Relaxed structures from a DFT study of As on Si's site at the C core of the basal 30° Shockley partial in SiC (P63mc)

They can include metastable forms and reference structures, such as a clean host or a free molecule. Learned potentials proposed many of the starting structures, and made any amorphous part.

The defect in the dipole's cell (AsC448Si447, charge +1), relaxed in r2SCAN:
896
Lattice="19.1785 -20.1684 -0.681 18.2296 20.1684 0.7312 0 0 12.3107" pbc="T T T"
Si 11.872 0.265 0.048
Si 20.818 -2.199 0.134
C 15.394 -0.33 0.087
C 17.269 -17.957 0.191
Si 20.826 -17.328 0.196
C 20.887 -15.441 0.249
C 20.897 -5.353 0.242
Si 19.106 -4.728 0.229
C 19.052 -2.833 0.159
C 24.432 -2.8 0.185
Si 15.493 -2.22 0.194
Si 26.208 -2.136 0.197
C 15.552 -15.434 0.285
Si 19.11 -14.807 0.26
C 19.141 -12.913 0.291
C 24.502 -12.926 0.314
Si 15.584 -12.288 0.325
Si 20.924 -12.287 0.292
C 15.593 -10.404 0.325
C 20.932 -10.397 0.303
Si 17.369 -9.771 0.302
Si 22.713 -9.76 0.324
C 17.362 -7.879 0.285
C 22.706 -7.86 0.317
Si 15.583 -7.261 0.299
Si 20.918 -7.243 0.284
C 15.563 -5.376 0.272
Si 13.784 -4.757 0.312
Si 24.473 -4.695 0.278
C 13.742 -2.863 0.276
Si 10.255 -2.324 0.339
C 13.806 -12.903 0.364
C 10.257 -10.391 0.427
C 26.288 -10.403 0.384
Si 12.038 -9.776 0.376
C 12.034 -7.893 0.357
Si 10.255 -7.289 0.418
Si 26.285 -7.21 0.392
C 10.251 -5.415 0.422
C 26.28 -5.299 0.359
Si 28.071 -9.766 0.451
C 28.066 -7.855 0.477
Si 8.482 -4.793 0.498
Si 29.894 -4.698 0.544
C 8.489 -2.91 0.538
C 31.672 -5.351 0.597
C 29.939 -2.801 0.604
Si 8.691 0.255 0.613
C 3.215 -2.848 0.666
Si 4.991 -2.256 0.657
Si 31.752 -2.192 0.69
C 5.058 -0.341 0.778
C 31.88 -0.297 0.837
Si 3.295 0.32 0.782
Si 35.417 0.321 0.837
Si 30.141 0.344 0.91
C 3.425 2.203 0.872
C 8.852 2.117 0.991
C 30.202 2.242 1.025
Si 7.068 2.802 0.962
Si 33.737 2.846 0.961
C 7.09 4.687 0.995
Si 5.301 5.344 0.967
Si 7.112 7.864 1.041
Si 28.479 2.972 1.142
Si 10.702 5.3 1.124
Si 32.016 5.375 1.07
C 10.69 7.212 1.124
C 28.491 4.828 1.163
Si 26.71 5.42 1.241
C 26.709 7.298 1.232
Si 12.474 7.854 1.206
Si 28.488 7.904 1.173
C 12.464 9.754 1.216
Si 24.926 10.397 1.228
C 24.928 12.28 1.223
Si 12.472 12.923 1.248
C 24.998 2.253 1.316
C 12.498 4.684 1.259
C 23.182 4.753 1.322
Si 16.079 5.35 1.328
Si 21.404 5.372 1.343
C 16.052 7.246 1.284
C 21.384 7.265 1.31
Si 17.828 7.875 1.305
Si 23.154 7.895 1.284
C 17.818 9.765 1.292
C 23.149 9.776 1.266
Si 14.249 10.39 1.262
Si 19.596 10.397 1.292
C 14.253 12.291 1.282
C 19.603 12.292 1.3
Si 17.826 12.913 1.308
Si 23.158 12.904 1.27
C 17.851 14.804 1.339
C 23.173 14.793 1.301
Si 16.078 15.437 1.339
Si 21.405 15.423 1.337
Si 25.073 0.353 1.437
C 14.34 2.189 1.423
C 19.706 2.216 1.428
Si 12.528 2.788 1.355
Si 17.919 2.837 1.427
Si 23.223 2.865 1.372
C 17.865 4.726 1.359
C 16.131 17.333 1.4
Si 17.918 17.962 1.417
C 23.342 -0.297 1.526
Si 19.807 0.321 1.535
C 18.002 19.858 1.495
C 18.059 -0.321 1.575
Si 14.455 0.298 1.601
C 19.931 -17.96 1.72
Si 18.163 -17.328 1.739
C 16.394 -2.846 1.733
C 21.73 -2.822 1.695
Si 18.151 -2.21 1.686
Si 23.501 -2.181 1.689
C 12.662 -0.352 1.694
C 18.215 -15.44 1.793
Si 16.445 -14.805 1.824
Si 21.79 -14.812 1.798
C 21.819 -12.916 1.828
Si 18.251 -12.288 1.835
C 18.26 -10.401 1.84
Si 20.038 -9.766 1.838
C 14.695 -7.881 1.847
C 20.031 -7.871 1.825
Si 18.248 -7.252 1.817
C 18.226 -5.364 1.781
C 23.582 -5.334 1.82
Si 16.443 -4.739 1.793
Si 21.782 -4.717 1.775
C 27.207 -2.721 1.816
Si 12.832 -2.236 1.808
C 16.471 -12.913 1.855
Si 12.924 -12.275 1.914
Si 23.605 -12.29 1.851
C 12.928 -10.398 1.907
C 23.61 -10.396 1.869
Si 14.703 -9.772 1.867
Si 25.393 -9.758 1.914
C 25.388 -7.847 1.92
Si 12.915 -7.268 1.884
Si 23.597 -7.229 1.861
C 12.895 -5.38 1.868
Si 11.117 -4.762 1.945
Si 27.19 -4.653 1.904
Si 9.365 -9.777 1.975
C 9.363 -7.899 1.962
Si 7.59 -7.281 2.023
Si 28.965 -7.223 2.034
C 7.598 -5.402 2.046
C 11.068 -2.833 1.952
C 28.975 -5.318 2.051
Si 5.839 -4.759 2.108
Si 7.667 -2.266 2.12
Si 29.051 -2.159 2.144
Si 32.58 -4.723 2.16
C 5.877 -2.859 2.167
C 32.632 -2.825 2.228
Si 2.341 -2.214 2.219
C 7.828 -0.369 2.195
Si 34.429 -2.202 2.266
C 2.418 -0.316 2.295
Si 0.66 0.319 2.317
Si 6.039 0.293 2.305
Si 27.635 0.55 2.348
C 34.521 -0.306 2.365
Si 32.76 0.329 2.402
C 6.126 2.175 2.446
Si 4.341 2.825 2.433
C 29.274 -0.293 2.455
C 32.845 2.219 2.496
C 4.394 4.713 2.487
Si 9.791 2.733 2.628
Si 31.091 2.861 2.566
C 9.792 4.647 2.627
C 31.125 4.75 2.615
Si 8.005 5.315 2.563
C 8.008 7.222 2.585
C 27.62 2.369 2.705
Si 29.37 5.418 2.694
C 29.377 7.296 2.704
Si 9.794 7.852 2.653
C 9.787 9.756 2.68
Si 11.57 10.393 2.746
Si 25.852 2.918 2.825
C 25.828 4.791 2.798
Si 13.398 5.33 2.8
Si 24.054 5.396 2.845
C 13.375 7.231 2.761
C 24.043 7.282 2.821
Si 15.155 7.866 2.811
Si 20.494 7.883 2.846
Si 25.818 7.902 2.777
C 15.144 9.759 2.807
C 20.486 9.77 2.83
C 25.815 9.777 2.759
Si 16.925 10.393 2.829
Si 22.262 10.4 2.81
C 11.569 12.3 2.772
C 16.931 12.291 2.842
C 22.267 12.29 2.811
Si 15.151 12.915 2.831
Si 20.494 12.911 2.839
C 11.609 2.136 2.897
C 22.356 2.23 2.93
C 15.191 4.713 2.868
C 20.527 4.736 2.894
Si 18.746 5.36 2.89
C 18.721 7.255 2.85
C 15.177 14.807 2.862
C 20.515 14.8 2.871
Si 18.746 15.433 2.888
C 18.793 17.329 2.945
C 26.054 -0.247 2.99
Si 22.446 0.336 3.047
C 17.038 2.206 2.976
Si 15.241 2.824 2.951
Si 20.577 2.847 2.953
C 15.404 -0.334 3.132
C 20.699 -0.311 3.093
Si 17.151 0.311 3.089
C 19.05 -2.833 3.24
Si 20.815 -2.198 3.214
C 17.27 -17.957 3.269
Si 20.833 -17.331 3.271
C 20.888 -15.442 3.326
Si 19.111 -14.808 3.337
C 15.564 -5.376 3.346
C 20.896 -5.353 3.321
Si 19.105 -4.728 3.308
C 13.743 -2.867 3.333
C 24.448 -2.787 3.262
Si 15.494 -2.223 3.259
Si 26.236 -2.117 3.281
Si 11.796 0.254 3.296
C 15.553 -15.434 3.362
C 13.807 -12.904 3.442
C 19.141 -12.914 3.368
C 24.499 -12.923 3.391
Si 15.585 -12.288 3.401
Si 20.924 -12.288 3.369
C 15.593 -10.404 3.4
C 20.932 -10.398 3.38
Si 17.369 -9.771 3.379
Si 22.713 -9.761 3.401
C 12.034 -7.893 3.434
C 17.363 -7.879 3.361
C 22.706 -7.862 3.395
Si 15.584 -7.262 3.376
Si 20.918 -7.243 3.362
C 26.282 -5.299 3.435
Si 13.785 -4.759 3.385
Si 24.479 -4.688 3.356
C 10.257 -10.389 3.506
C 26.288 -10.403 3.462
Si 12.037 -9.776 3.452
Si 28.071 -9.766 3.529
Si 10.254 -7.29 3.486
Si 26.285 -7.21 3.469
C 10.249 -5.417 3.493
C 28.067 -7.855 3.554
Si 8.479 -4.795 3.586
Si 29.892 -4.699 3.626
C 8.475 -2.918 3.647
Si 10.232 -2.319 3.599
C 31.672 -5.351 3.675
C 3.219 -2.845 3.737
C 29.935 -2.803 3.694
Si 4.996 -2.228 3.723
Si 31.747 -2.187 3.774
C 5.08 -0.33 3.792
Si 3.325 0.314 3.836
Si 8.6 0.264 3.847
C 31.86 -0.293 3.933
Si 35.419 0.321 3.915
C 3.428 2.201 3.947
Si 30.101 0.352 4.005
Si 7.041 2.808 4.029
Si 33.738 2.846 4.038
Si 5.299 5.347 4.044
C 8.814 2.139 4.087
C 30.205 2.241 4.109
C 7.082 4.696 4.076
Si 32.018 5.375 4.147
Si 7.111 7.864 4.119
C 10.22 -0.509 4.159
Si 28.474 2.928 4.229
C 28.486 4.803 4.245
Si 10.704 5.301 4.199
C 10.691 7.213 4.201
C 12.504 4.689 4.33
Si 26.712 5.415 4.319
C 26.71 7.295 4.31
Si 12.474 7.854 4.284
Si 28.487 7.906 4.251
C 12.465 9.753 4.294
C 23.149 9.777 4.343
Si 14.249 10.39 4.339
Si 24.927 10.397 4.305
C 24.929 12.281 4.3
Si 12.471 12.923 4.326
Si 23.158 12.904 4.346
C 24.998 2.262 4.39
Si 12.542 2.798 4.427
Si 23.224 2.866 4.447
C 17.864 4.725 4.437
C 23.182 4.754 4.399
Si 16.077 5.348 4.406
Si 21.405 5.373 4.42
C 16.052 7.245 4.362
C 21.384 7.265 4.387
Si 17.828 7.875 4.382
Si 23.154 7.895 4.362
C 17.817 9.765 4.37
Si 19.596 10.397 4.37
C 14.252 12.291 4.36
C 19.603 12.291 4.378
Si 17.826 12.913 4.386
C 17.852 14.804 4.417
C 23.173 14.791 4.374
Si 16.079 15.437 4.416
Si 21.408 15.427 4.413
Si 25.113 0.37 4.498
C 14.358 2.191 4.495
C 19.703 2.215 4.507
Si 17.916 2.835 4.506
C 16.132 17.333 4.477
Si 17.918 17.962 4.495
C 23.363 -0.288 4.587
Si 19.798 0.32 4.615
C 18.002 19.858 4.574
C 18.041 -0.32 4.656
Si 14.54 0.297 4.663
C 19.933 -17.961 4.797
Si 18.165 -17.329 4.816
C 16.383 -2.842 4.811
C 21.734 -2.819 4.77
Si 18.144 -2.209 4.765
Si 23.506 -2.173 4.762
C 12.848 -0.367 4.751
C 18.216 -15.44 4.871
Si 16.445 -14.805 4.902
Si 21.787 -14.808 4.875
C 16.471 -12.912 4.932
C 21.817 -12.913 4.906
Si 18.251 -12.289 4.912
Si 23.605 -12.291 4.929
C 18.26 -10.401 4.917
C 23.61 -10.396 4.947
Si 14.708 -9.777 4.945
Si 20.038 -9.767 4.916
C 14.706 -7.894 4.925
C 20.03 -7.871 4.902
Si 18.246 -7.252 4.894
Si 23.598 -7.229 4.937
C 12.929 -5.419 4.945
C 18.223 -5.364 4.859
C 23.583 -5.334 4.894
Si 16.438 -4.738 4.871
Si 21.784 -4.715 4.852
C 27.197 -2.731 4.897
Si 12.877 -2.262 4.882
Si 12.924 -12.275 4.991
C 12.929 -10.396 4.984
Si 25.394 -9.757 4.991
C 9.365 -7.891 5.041
C 25.388 -7.847 4.997
Si 12.932 -7.288 4.961
Si 11.157 -4.84 5.018
Si 27.188 -4.657 4.982
C 11.168 -3.009 5.021
Si 9.366 -9.773 5.053
Si 7.589 -7.282 5.101
Si 28.965 -7.224 5.112
C 7.59 -5.406 5.126
C 28.973 -5.322 5.13
Si 5.829 -4.761 5.184
Si 32.581 -4.724 5.237
C 5.844 -2.871 5.243
Si 7.603 -2.254 5.199
Si 29.021 -2.147 5.223
C 32.636 -2.828 5.303
Si 2.35 -2.211 5.293
Si 34.431 -2.202 5.343
C 7.614 -0.358 5.295
C 2.437 -0.314 5.369
C 34.527 -0.307 5.44
Si 0.671 0.318 5.393
Si 5.93 0.304 5.367
C 29.162 -0.262 5.516
Si 32.772 0.331 5.471
C 6.1 2.188 5.525
Si 4.332 2.835 5.509
C 32.849 2.221 5.573
Si 31.095 2.864 5.64
C 4.388 4.721 5.565
Si 8.005 5.315 5.637
Si 9.806 2.744 5.689
C 9.798 4.654 5.703
C 31.127 4.752 5.691
C 8.008 7.223 5.663
Si 9.794 7.852 5.731
C 27.591 2.373 5.778
Si 29.371 5.421 5.764
C 13.374 7.229 5.84
C 29.378 7.297 5.778
C 9.787 9.756 5.757
C 25.816 9.779 5.836
Si 11.57 10.393 5.823
C 10.246 -0.516 5.899
Si 25.837 2.929 5.9
C 15.19 4.713 5.949
C 25.822 4.798 5.878
Si 13.396 5.327 5.881
Si 24.051 5.4 5.923
C 18.721 7.255 5.928
C 24.042 7.285 5.899
Si 15.154 7.865 5.889
Si 20.494 7.883 5.924
Si 25.818 7.903 5.854
C 15.143 9.758 5.885
C 20.486 9.77 5.907
Si 16.925 10.393 5.907
Si 22.262 10.4 5.887
C 11.569 12.3 5.85
C 16.931 12.29 5.92
C 22.268 12.291 5.889
Si 15.152 12.914 5.908
Si 20.494 12.912 5.917
C 15.178 14.806 5.94
C 20.517 14.802 5.948
C 25.947 -0.284 6.047
C 11.639 2.154 5.957
C 22.36 2.23 6.007
Si 15.238 2.823 6.031
Si 20.579 2.847 6.03
C 20.528 4.736 5.971
Si 18.747 5.36 5.967
Si 18.748 15.434 5.965
C 18.797 17.33 6.023
Si 22.457 0.336 6.114
Si 27.589 0.554 6.142
C 17.035 2.206 6.058
C 15.395 -0.33 6.243
C 20.707 -0.311 6.166
Si 11.872 0.265 6.202
Si 17.147 0.311 6.187
C 17.269 -17.957 6.346
Si 20.831 -17.33 6.349
C 19.052 -2.833 6.314
C 24.432 -2.799 6.341
Si 15.493 -2.219 6.349
Si 20.818 -2.199 6.289
C 15.552 -15.434 6.441
C 20.887 -15.442 6.404
Si 19.111 -14.807 6.415
C 19.141 -12.913 6.446
Si 20.924 -12.287 6.446
C 17.362 -7.879 6.44
Si 20.918 -7.243 6.439
C 15.563 -5.375 6.427
C 20.897 -5.353 6.398
Si 19.106 -4.728 6.385
Si 24.473 -4.695 6.434
C 13.742 -2.863 6.432
Si 26.208 -2.136 6.352
C 13.806 -12.903 6.52
C 24.501 -12.926 6.469
Si 15.584 -12.288 6.48
C 15.593 -10.404 6.481
C 20.932 -10.398 6.458
C 26.288 -10.403 6.54
Si 12.037 -9.776 6.531
Si 17.369 -9.771 6.457
Si 22.713 -9.76 6.479
C 12.034 -7.893 6.512
C 22.706 -7.86 6.473
Si 15.583 -7.261 6.454
Si 26.285 -7.21 6.547
C 26.28 -5.299 6.514
Si 13.784 -4.757 6.467
Si 10.253 -2.32 6.492
C 10.258 -10.391 6.583
Si 28.071 -9.766 6.606
C 28.066 -7.855 6.633
Si 10.254 -7.288 6.573
C 10.25 -5.414 6.577
Si 8.481 -4.789 6.65
Si 29.894 -4.698 6.699
C 8.487 -2.907 6.69
Si 8.674 0.25 6.74
C 31.672 -5.351 6.752
C 3.219 -2.846 6.82
C 29.939 -2.801 6.759
Si 4.995 -2.228 6.802
Si 31.752 -2.192 6.845
C 5.071 -0.33 6.902
Si 3.32 0.314 6.928
C 31.88 -0.297 6.992
Si 35.417 0.321 6.992
C 3.424 2.202 7.028
Si 30.141 0.344 7.065
C 8.849 2.115 7.144
Si 7.055 2.793 7.088
Si 33.737 2.846 7.116
Si 5.303 5.342 7.118
C 30.202 2.242 7.181
C 7.09 4.686 7.151
Si 32.017 5.375 7.225
Si 7.111 7.864 7.195
Si 28.479 2.972 7.297
C 28.491 4.828 7.319
Si 10.702 5.301 7.278
C 10.69 7.213 7.28
Si 28.488 7.904 7.328
C 12.498 4.684 7.415
Si 26.71 5.42 7.396
C 16.052 7.246 7.439
C 26.709 7.298 7.387
Si 12.474 7.855 7.362
Si 23.154 7.895 7.44
C 12.464 9.754 7.372
C 17.818 9.765 7.448
C 23.149 9.776 7.421
Si 14.249 10.39 7.417
Si 19.596 10.397 7.448
Si 24.926 10.397 7.383
C 14.253 12.291 7.437
C 24.928 12.28 7.378
Si 12.472 12.923 7.404
Si 23.158 12.904 7.425
C 24.998 2.253 7.471
Si 12.528 2.788 7.509
Si 23.223 2.865 7.527
C 17.865 4.726 7.514
C 23.182 4.753 7.478
Si 16.079 5.35 7.483
Si 21.404 5.372 7.498
C 21.384 7.265 7.465
Si 17.828 7.875 7.46
C 19.603 12.292 7.455
Si 17.826 12.913 7.463
C 17.851 14.804 7.494
C 23.173 14.79 7.455
Si 16.079 15.437 7.494
Si 21.408 15.427 7.491
Si 25.073 0.353 7.592
C 14.341 2.189 7.578
C 19.706 2.216 7.584
Si 17.919 2.837 7.583
C 16.131 17.333 7.555
Si 17.918 17.962 7.571
C 18.001 19.858 7.649
C 18.059 -0.321 7.731
C 23.342 -0.297 7.682
Si 19.807 0.321 7.69
Si 18.151 -2.21 7.842
Si 23.501 -2.181 7.845
C 12.663 -0.352 7.85
Si 14.456 0.298 7.756
C 19.93 -17.96 7.874
Si 18.162 -17.327 7.893
C 18.215 -15.439 7.948
C 18.226 -5.364 7.936
Si 16.443 -4.739 7.948
Si 21.782 -4.717 7.931
C 16.394 -2.846 7.888
C 21.73 -2.822 7.851
Si 16.445 -14.804 7.979
Si 21.789 -14.811 7.951
C 16.471 -12.913 8.01
C 21.819 -12.915 7.983
Si 18.251 -12.288 7.989
Si 23.605 -12.29 8.005
C 18.26 -10.401 7.995
C 23.61 -10.395 8.024
Si 14.703 -9.772 8.022
Si 20.038 -9.766 7.993
C 14.695 -7.881 8.002
C 20.031 -7.871 7.98
Si 12.915 -7.268 8.039
Si 18.248 -7.252 7.972
Si 23.597 -7.229 8.016
C 12.895 -5.38 8.023
C 23.582 -5.334 7.975
C 27.207 -2.721 7.972
Si 12.832 -2.235 7.963
Si 12.924 -12.275 8.069
C 12.928 -10.398 8.062
Si 9.365 -9.777 8.13
Si 25.393 -9.757 8.069
C 9.363 -7.899 8.117
C 25.388 -7.847 8.075
Si 11.116 -4.761 8.099
Si 27.19 -4.653 8.059
C 11.068 -2.832 8.106
Si 7.59 -7.281 8.177
Si 28.965 -7.223 8.189
C 7.598 -5.402 8.2
C 28.975 -5.318 8.207
Si 5.839 -4.758 8.258
Si 32.58 -4.723 8.315
C 5.877 -2.859 8.316
Si 7.667 -2.265 8.269
Si 29.051 -2.159 8.299
C 7.827 -0.368 8.347
C 32.631 -2.825 8.383
Si 2.342 -2.214 8.367
Si 34.429 -2.202 8.421
C 2.417 -0.316 8.444
Si 6.038 0.295 8.402
C 34.521 -0.306 8.52
Si 0.659 0.319 8.469
Si 27.635 0.55 8.503
C 29.274 -0.293 8.61
Si 32.76 0.33 8.557
C 6.125 2.175 8.598
Si 4.34 2.825 8.579
C 4.394 4.713 8.642
C 32.845 2.219 8.651
Si 31.091 2.861 8.721
Si 8.004 5.317 8.711
C 8.008 7.223 8.74
Si 9.789 2.733 8.771
C 9.792 4.647 8.781
C 31.125 4.75 8.77
Si 29.37 5.418 8.85
Si 9.794 7.853 8.808
C 9.787 9.756 8.835
C 27.62 2.369 8.86
C 13.375 7.231 8.916
C 29.377 7.296 8.859
Si 25.818 7.902 8.933
C 25.815 9.777 8.914
Si 11.57 10.394 8.901
C 11.569 12.3 8.928
Si 25.852 2.918 8.98
C 15.191 4.713 9.023
C 20.527 4.736 9.049
C 25.828 4.791 8.953
Si 13.398 5.33 8.955
Si 18.746 5.36 9.046
Si 24.054 5.396 9
C 18.721 7.255 9.006
C 24.043 7.282 8.976
Si 15.155 7.866 8.966
Si 20.494 7.883 9.001
C 15.144 9.759 8.962
C 20.486 9.77 8.985
Si 16.925 10.393 8.984
Si 22.262 10.4 8.965
C 16.931 12.291 8.998
C 22.267 12.29 8.967
Si 15.151 12.915 8.986
Si 20.494 12.911 8.994
C 15.177 14.807 9.017
C 20.515 14.8 9.025
Si 18.746 15.433 9.042
C 26.054 -0.247 9.145
C 11.607 2.135 9.052
C 17.037 2.206 9.131
C 22.356 2.23 9.086
Si 15.241 2.824 9.106
Si 20.577 2.847 9.108
C 18.793 17.329 9.1
C 20.699 -0.311 9.248
Si 17.151 0.31 9.245
Si 22.446 0.336 9.202
C 15.403 -0.334 9.288
C 17.269 -17.957 9.424
Si 20.827 -17.328 9.424
C 19.05 -2.833 9.395
C 24.448 -2.787 9.417
Si 15.494 -2.223 9.414
Si 20.815 -2.198 9.369
Si 26.236 -2.117 9.436
Si 11.798 0.255 9.449
C 15.553 -15.434 9.518
C 20.887 -15.442 9.481
Si 19.11 -14.807 9.492
C 19.141 -12.913 9.523
C 24.499 -12.922 9.546
Si 20.924 -12.287 9.523
C 20.932 -10.398 9.535
Si 17.369 -9.771 9.534
C 17.363 -7.879 9.516
Si 15.584 -7.262 9.532
Si 20.918 -7.243 9.518
C 15.564 -5.376 9.502
C 20.896 -5.353 9.477
Si 13.785 -4.759 9.54
Si 19.105 -4.728 9.464
Si 24.479 -4.689 9.511
C 13.743 -2.867 9.488
C 13.807 -12.903 9.597
Si 15.585 -12.288 9.556
C 15.593 -10.404 9.555
C 26.288 -10.403 9.617
Si 12.038 -9.776 9.607
Si 22.713 -9.761 9.556
C 12.034 -7.893 9.589
C 22.706 -7.862 9.551
Si 10.255 -7.29 9.641
Si 26.285 -7.21 9.624
C 10.249 -5.417 9.648
C 26.282 -5.299 9.59
C 10.257 -10.389 9.661
Si 28.071 -9.766 9.684
C 28.067 -7.855 9.71
Si 8.479 -4.799 9.738
C 31.672 -5.351 9.83
Si 29.892 -4.699 9.781
C 8.476 -2.92 9.799
C 29.935 -2.803 9.849
Si 10.234 -2.321 9.752
C 3.216 -2.847 9.891
Si 4.993 -2.255 9.866
Si 31.747 -2.187 9.93
C 5.062 -0.338 9.91
Si 3.296 0.319 9.981
Si 8.613 0.273 9.973
C 31.86 -0.293 10.088
Si 35.419 0.321 10.07
C 3.426 2.202 10.101
Si 30.101 0.352 10.161
C 8.812 2.141 10.238
Si 7.051 2.823 10.153
Si 33.737 2.847 10.193
C 7.082 4.7 10.23
Si 5.297 5.351 10.195
C 10.217 -0.51 10.316
C 30.205 2.241 10.265
Si 32.017 5.375 10.302
Si 7.111 7.865 10.273
Si 28.474 2.928 10.384
C 28.486 4.803 10.4
Si 10.703 5.301 10.352
C 10.69 7.212 10.356
Si 12.474 7.854 10.439
Si 28.487 7.906 10.406
C 12.464 9.753 10.449
C 24.998 2.262 10.545
C 12.503 4.688 10.486
Si 26.712 5.415 10.474
C 16.052 7.245 10.517
C 21.384 7.265 10.542
C 26.71 7.295 10.465
Si 17.828 7.875 10.538
Si 23.154 7.895 10.517
C 17.817 9.765 10.526
C 23.15 9.777 10.498
Si 14.249 10.39 10.495
Si 19.596 10.397 10.525
Si 24.927 10.398 10.46
C 14.252 12.291 10.515
C 19.602 12.292 10.533
C 24.929 12.282 10.455
Si 12.471 12.923 10.481
Si 17.826 12.913 10.541
Si 23.158 12.904 10.501
C 23.173 14.793 10.529
Si 12.541 2.798 10.581
Si 23.224 2.866 10.602
C 17.864 4.725 10.592
C 23.182 4.754 10.555
Si 16.077 5.348 10.562
Si 21.405 5.373 10.575
C 17.852 14.804 10.572
Si 16.079 15.437 10.572
Si 21.405 15.423 10.566
C 16.132 17.333 10.633
Si 17.918 17.962 10.649
C 23.363 -0.288 10.742
Si 25.113 0.37 10.653
C 14.357 2.191 10.65
C 19.703 2.215 10.663
Si 17.916 2.835 10.661
C 18.002 19.858 10.729
C 18.041 -0.32 10.811
Si 14.538 0.297 10.819
Si 19.798 0.32 10.77
C 21.734 -2.819 10.925
Si 18.144 -2.209 10.92
Si 23.506 -2.173 10.917
C 12.845 -0.367 10.907
C 19.933 -17.961 10.952
Si 18.162 -17.328 10.972
C 18.216 -15.44 11.026
Si 21.783 -14.804 11.031
Si 18.246 -7.252 11.05
C 18.222 -5.364 11.014
C 23.583 -5.334 11.049
Si 16.438 -4.738 11.027
Si 21.784 -4.715 11.007
C 16.383 -2.842 10.967
Si 12.878 -2.263 11.037
Si 16.444 -14.805 11.057
C 16.471 -12.912 11.088
C 21.817 -12.912 11.061
Si 12.924 -12.275 11.146
Si 18.251 -12.288 11.067
Si 23.605 -12.29 11.084
C 12.929 -10.396 11.14
C 18.26 -10.401 11.073
C 23.61 -10.395 11.103
Si 14.708 -9.777 11.1
Si 20.038 -9.766 11.071
Si 25.394 -9.757 11.147
C 14.706 -7.894 11.08
C 20.03 -7.871 11.058
Si 12.932 -7.288 11.117
Si 23.598 -7.229 11.092
C 12.928 -5.419 11.1
Si 27.188 -4.657 11.137
C 27.197 -2.731 11.053
Si 9.366 -9.773 11.209
C 9.365 -7.891 11.196
C 25.388 -7.847 11.153
Si 11.157 -4.841 11.174
C 11.168 -3.009 11.176
Si 7.589 -7.282 11.257
Si 28.965 -7.224 11.267
C 7.59 -5.404 11.281
C 28.973 -5.322 11.285
Si 5.828 -4.766 11.339
Si 32.581 -4.724 11.392
C 5.844 -2.863 11.398
Si 7.612 -2.284 11.352
Si 2.348 -2.215 11.448
Si 29.021 -2.147 11.378
C 32.636 -2.828 11.458
Si 34.431 -2.202 11.498
C 7.647 -0.367 11.452
C 2.438 -0.314 11.524
Si 0.665 0.318 11.548
As 5.922 0.309 11.519
C 34.527 -0.307 11.595
Si 32.772 0.331 11.626
C 29.162 -0.262 11.671
C 6.099 2.23 11.675
C 32.849 2.221 11.728
Si 4.305 2.853 11.662
C 4.387 4.726 11.72
Si 9.809 2.747 11.844
Si 31.095 2.864 11.796
C 31.127 4.752 11.847
Si 8.007 5.316 11.792
C 8.008 7.223 11.818
C 27.591 2.373 11.934
C 9.797 4.654 11.858
Si 29.371 5.421 11.919
C 29.378 7.297 11.933
Si 9.795 7.852 11.886
C 9.787 9.755 11.913
C 25.822 4.798 12.033
Si 13.396 5.327 12.036
C 13.374 7.229 11.995
Si 15.155 7.865 12.044
Si 25.818 7.903 12.009
C 15.143 9.758 12.04
C 25.816 9.78 11.991
Si 11.57 10.393 11.979
Si 22.262 10.4 12.042
C 11.569 12.3 12.005
C 22.268 12.292 12.044
C 10.241 -0.518 12.056
C 11.637 2.154 12.112
Si 25.837 2.929 12.055
C 15.189 4.713 12.104
C 20.528 4.736 12.126
Si 18.747 5.36 12.123
Si 24.051 5.4 12.078
C 18.721 7.255 12.083
C 24.042 7.285 12.054
Si 20.494 7.883 12.079
C 20.486 9.771 12.063
Si 16.925 10.393 12.062
C 16.931 12.29 12.075
Si 15.152 12.914 12.064
Si 20.494 12.911 12.072
C 15.178 14.806 12.095
C 20.516 14.801 12.103
Si 18.746 15.433 12.121
C 25.947 -0.284 12.202
C 17.035 2.206 12.213
C 22.36 2.23 12.163
Si 15.237 2.823 12.187
Si 20.579 2.847 12.185
C 18.797 17.33 12.178
C 20.707 -0.311 12.321
Si 17.147 0.311 12.342
Si 22.458 0.336 12.269
Si 27.589 0.554 12.297
